Relaxed surfaces of MgSi2 (P4332)

Miller indices refer to the conventional cell with roughly a = 6.2 Å. A slab's termination, or an adsorbate's site, needn't be the most stable one. Unless it was free, the lattice is the bulk crystal's, which may come from another functional.

A (110) slab (12 Mg and 24 Si atoms), relaxed in r2SCAN with the first 14 atoms held:
36
Lattice="6.1375 0 0 0 8.6798 0 0 0 27.3396" pbc="T T F"
Mg 0.767 0 11.5
Mg 3.836 2.17 11.5
Si 0.371 2.694 12.585
Mg 2.302 5.425 12.585
Si 4.232 8.155 12.585
Si 4.974 4.34 13.109
Si 5.767 6.51 13.109
Si 2.698 0 14.23
Si 1.905 2.17 14.23
Mg 5.37 1.085 14.755
Si 3.44 3.816 14.755
Si 1.164 7.034 14.755
Mg 0.767 4.34 15.84
Mg 3.836 6.51 15.84
Si 1.031 8.271 7.502
Mg 5.176 6.632 7.722
Si 3.907 4.365 8.179
Mg 2.67 1.484 8.614
Si 5.567 0.487 9.069
Si 5.191 2.76 9.297
Si 1.695 7.162 9.513
Si 2.402 4.951 9.919
Si 3.856 7.955 10.228
Si 1.156 2.993 10.381
Mg 5.164 5.355 10.528
Mg 2.095 1.155 16.811
Si 4.225 3.517 16.958
Si 0.788 7.235 17.112
Si 5.471 1.558 17.421
Si 4.763 8.027 17.826
Si 2.122 3.75 18.043
Si 2.499 6.023 18.27
Mg 5.738 5.025 18.725
Si 0.838 2.145 19.161
Mg 2.107 8.557 19.618
Si 4.1 6.919 19.837

A (110) slab (12 Mg and 24 Si atoms), relaxed in r2SCAN with the first 12 atoms held:
36
Lattice="6.1375 0 0 0 8.6798 0 0 0 26.2547" pbc="T T F"
Mg 0.767 4.34 11.5
Mg 3.836 6.51 11.5
Mg 2.302 1.085 12.585
Si 4.232 3.816 12.585
Si 0.371 7.034 12.585
Si 4.974 0 13.109
Si 5.767 2.17 13.109
Si 2.698 4.34 14.23
Si 1.905 6.51 14.23
Si 1.164 2.694 14.755
Mg 5.37 5.425 14.755
Si 3.44 8.155 14.755
Mg 3.549 2.213 7.723
Mg 1.054 8.637 7.723
Si 0.788 2.662 8.019
Si 3.815 8.187 8.019
Si 5.146 4.253 8.48
Mg 2.302 5.425 8.464
Si 5.595 6.596 8.48
Si 1.929 2.242 10.04
Si 2.675 8.608 10.04
Mg 5.37 1.085 10.324
Si 3.69 3.811 10.323
Si 0.913 7.039 10.323
Mg 0.946 0.127 16.042
Mg 3.658 2.043 16.042
Mg 2.302 5.425 16.685
Si 0.166 2.811 16.879
Si 4.437 8.038 16.879
Si 4.794 4.433 17.668
Si 5.947 6.416 17.668
Si 2.839 0.01 18.537
Si 1.764 2.16 18.537
Mg 5.37 1.085 18.878
Si 2.919 4.282 19.122
Si 1.684 6.567 19.122

A (321) slab (28 Mg and 56 Si atoms), relaxed in r2SCAN with the first 32 atoms held:
84
Lattice="10.6305 0 0 3.5435 13.2585 0 0 0 25.8022" pbc="T T F"
Si 5.529 6.531 10.639
Si 5.529 11.479 10.666
Mg 10.188 2.604 10.851
Si 7.759 10.907 10.864
Si 7.759 6.988 11.035
Si 11.302 5.307 11.063
Mg 6.644 3.551 11.671
Si 9.073 5.193 11.657
Mg 4.872 8.997 12.081
Si 8.217 8.997 12.081
Si 12.159 8.997 12.081
Mg 13.731 12.312 12.081
Si 1.986 1.795 12.279
Si 1.986 6.744 12.307
Si 4.215 6.172 12.505
Mg 10.188 11.128 12.491
Si 7.759 0.572 12.703
Si 4.215 2.253 12.675
Si 5.529 0.458 13.297
Mg 6.644 12.075 13.311
Mg 1.329 4.262 13.721
Si 4.673 4.262 13.721
Si 8.615 4.262 13.721
Mg 10.188 7.576 13.721
Si 9.073 2.008 13.947
Si 12.616 10.319 13.919
Si 0.672 1.436 14.145
Mg 6.644 6.393 14.131
Si 7.759 9.095 14.343
Si 4.215 10.777 14.316
Si 5.529 8.981 14.938
Mg 3.101 7.34 14.952
Si 8.567 2.725 7.184
Mg 6.681 0.732 7.577
Si 8.333 9.249 7.602
Mg 7.414 5.139 7.708
Si 4.205 1.635 8.026
Mg 6.281 11.704 8.034
Si 1.9 1.06 8.087
Si 10.732 2.632 8.153
Mg 5.951 8.313 8.429
Si 4.74 5.871 8.521
Si 5.283 3.553 8.629
Si 8.687 7.171 8.766
Si 8.84 11.253 8.796
Mg 13.611 13.041 8.829
Si 1.32 4.502 8.851
Si 11.023 6.644 9.05
Si 4.18 10.253 9.095
Si 11.099 11.891 9.223
Si 7.481 2.776 9.282
Mg 2.849 7.709 9.516
Mg 10.235 9.128 9.923
Si 12.762 10.515 10.249
Si 1.596 0.484 10.379
Mg 4.898 0.496 10.424
Si 7.865 0.71 10.399
Mg 3.389 4.041 10.56
Mg 6.369 2.544 14.808
Mg 11.437 12.492 15.112
Si 10.915 9.624 15.472
Si 4.304 12.79 15.466
Si 8.459 13.15 15.472
Si 8.777 10.791 15.662
Mg 2.878 1.625 15.828
Si 9.36 5.328 15.81
Si 4.311 4.269 16.046
Si 11.484 6.486 16.236
Si 8.523 1.62 16.407
Si 1.967 4.378 16.383
Si 5.699 6.088 16.658
Mg 8.742 8.091 16.818
Mg 2.825 10.003 16.831
Mg 6.268 10.734 17.008
Si 4.92 8.291 17.094
Si 6.433 0.618 17.219
Si 13.287 12.904 17.256
Si 9.021 3.694 17.582
Si 11.25 8.563 17.584
Mg 0.643 2.397 17.671
Mg 6.275 3.277 17.711
Si 7.798 5.754 17.666
Si 5.066 13.07 17.666
Mg 10.754 11.283 17.823

A (100) slab (16 Mg and 32 Si atoms), relaxed in r2SCAN with the first 16 atoms held:
48
Lattice="8.6798 0 0 0 8.6798 0 0 0 26.595" pbc="T T F"
Si 6.51 1.646 11.763
Si 2.17 5.985 11.763
Mg 1.085 0 12.16
Mg 5.425 4.34 12.16
Si 4.34 1.646 12.556
Si 0 5.985 12.556
Si 8.155 2.17 13.298
Si 3.816 6.51 13.298
Mg 2.17 3.255 13.694
Mg 6.51 7.595 13.694
Si 3.816 0 14.09
Si 8.155 4.34 14.09
Si 0 0.524 14.832
Si 4.34 4.864 14.832
Mg 5.425 2.17 15.228
Mg 1.085 6.51 15.228
Mg 7.637 7.189 7.929
Si 4.93 6.916 8.032
Mg 2.119 3.048 8.186
Si 8.39 1.024 8.279
Si 0.229 4.879 8.266
Si 4.432 4.633 8.379
Si 3.956 0.279 8.516
Mg 6 2.148 9.035
Mg 2.151 6.627 9.045
Si 6.784 4.848 9.331
Si 1.755 0.646 9.469
Si 7.764 0.117 10.4
Si 3.357 4.373 10.486
Mg 0.14 3.689 10.815
Si 7.057 6.561 10.946
Mg 4.71 7.971 10.979
Si 2.556 2.237 11.068
Si 2.195 1.146 15.45
Si 6.581 5.485 15.392
Mg 0.097 3.078 16.211
Si 2.544 4.525 16.383
Si 7.208 8.421 16.62
Mg 4.39 8.573 16.973
Si 2.612 2.362 17.53
Si 7.353 6.219 17.527
Mg 0.993 0.025 17.766
Si 2.556 6.479 17.807
Si 5.02 2.504 17.899
Mg 4.932 5.123 17.888
Si 7.199 1.692 17.97
Si 0.658 5.059 18.117
Si 0.537 2.739 18.872

A (211) slab (20 Mg and 40 Si atoms), relaxed in r2SCAN with the first 18 atoms held:
60
Lattice="8.6798 0 0 0 10.6305 0 0 0 26.2427" pbc="T T F"
Mg 3.255 6.644 11.242
Si 0 1.986 11.263
Si 0.524 4.215 11.566
Si 4.864 1.986 12.171
Si 4.34 4.215 12.474
Mg 7.595 10.188 12.495
Si 5.985 7.759 12.819
Mg 2.17 1.329 13.121
Si 2.17 4.673 13.121
Mg 0 6.644 13.121
Si 2.17 8.615 13.121
Si 5.985 5.529 13.424
Mg 7.595 3.101 13.748
Si 4.34 9.073 13.769
Si 4.864 0.672 14.071
Si 0.524 9.073 14.677
Si 0 0.672 14.98
Mg 3.255 6.644 15.001
Si 2.054 0.198 7.727
Si 1.999 4.222 7.926
Mg 8.173 5.463 7.857
Si 4.275 4.713 8.006
Mg 0.336 2.182 8.234
Mg 8.273 9.706 8.234
Si 6.259 3.628 8.282
Si 5.767 8.723 8.26
Si 6.351 1.271 8.372
Si 4.323 10.614 8.407
Mg 2.479 8.354 8.688
Si 4.645 6.789 8.96
Mg 3.519 2.403 9.661
Si 1.375 5.475 9.818
Si 0.023 7.412 9.811
Si 1.551 0.527 10.166
Si 6.369 7.617 10.41
Si 6.534 1.217 10.723
Mg 6.551 4.736 10.741
Si 1.237 9.034 11.051
Mg 4.137 10.066 11.064
Mg 4.137 3.222 15.179
Si 1.237 4.254 15.192
Si 6.534 1.441 15.52
Mg 6.551 8.552 15.502
Si 6.369 5.672 15.833
Si 1.551 2.131 16.076
Si 0.023 5.877 16.432
Si 1.375 7.814 16.424
Mg 3.519 0.255 16.582
Si 4.645 6.499 17.283
Mg 2.479 4.934 17.554
Si 4.323 2.674 17.836
Si 6.351 1.387 17.871
Mg 0.336 0.476 18.009
Mg 8.273 3.582 18.009
Si 5.767 4.565 17.983
Si 6.259 9.66 17.961
Si 4.275 8.575 18.237
Si 1.999 9.066 18.317
Mg 8.173 7.825 18.386
Si 2.054 2.459 18.516

A (310) slab (24 Mg and 48 Si atoms), relaxed in r2SCAN with the first 28 atoms held:
72
Lattice="6.1375 0 0 0 19.4085 0 0 0 25.9976" pbc="T T F"
Si 4.974 4.618 11.042
Mg 5.37 0.97 11.058
Si 1.905 2.175 11.074
Mg 2.302 5.823 11.058
Mg 0.767 9.219 11.543
Si 1.164 12.114 11.778
Si 0.371 16.966 11.778
Si 5.767 6.558 12.012
Si 2.698 13.82 12.045
Si 3.44 3.413 12.279
Si 4.232 8.265 12.279
Mg 3.836 11.16 12.514
Mg 2.302 0 12.999
Mg 5.37 14.556 12.999
Si 1.905 15.761 13.015
Si 4.974 18.204 12.983
Mg 0.767 3.396 13.484
Si 1.164 6.292 13.718
Si 0.371 11.144 13.718
Si 5.767 0.736 13.953
Si 2.698 7.998 13.985
Si 4.232 2.442 14.22
Si 3.44 16.999 14.22
Mg 3.836 5.337 14.454
Mg 5.37 8.734 14.94
Si 4.974 12.381 14.923
Mg 2.302 13.586 14.94
Si 1.905 9.939 14.956
Mg 2.328 17.558 7.61
Si 3.535 0.481 7.742
Mg 1.331 1.86 7.76
Si 5.748 19.214 7.885
Si 5.935 16.882 7.964
Si 1.965 4.664 8.151
Mg 0.243 6.644 8.392
Si 4.71 11.784 8.589
Si 3.95 15.782 8.699
Mg 4.002 2.909 8.815
Si 1.113 9.101 8.804
Si 3.9 5.869 9.066
Mg 2.103 11.512 9.15
Mg 1.352 15.369 9.592
Si 0.49 3.507 9.74
Si 4.996 9.751 9.76
Si 3.191 8.175 9.943
Si 3.917 13.772 9.941
Si 0.699 18.36 9.883
Si 2.76 0.204 10.018
Si 0.045 13.12 9.953
Mg 3.659 17.131 10.957
Mg 0.59 16.834 15.041
Si 3.114 1.437 16.044
Si 5.829 14.352 15.979
Si 0.849 0.785 16.056
Si 0.122 6.382 16.054
Si 3.768 15.605 16.115
Si 1.927 4.806 16.237
Si 3.559 11.05 16.258
Mg 4.42 18.596 16.406
Mg 5.172 3.044 16.847
Si 0.831 8.687 16.931
Si 4.182 5.455 17.193
Mg 0.933 11.648 17.183
Si 0.881 18.183 17.298
Si 1.641 2.773 17.408
Mg 3.312 7.913 17.606
Si 5.033 9.892 17.847
Si 2.866 17.083 18.034
Si 2.679 14.751 18.112
Mg 4.4 12.696 18.237
Si 0.467 14.075 18.256
Mg 5.397 16.406 18.388
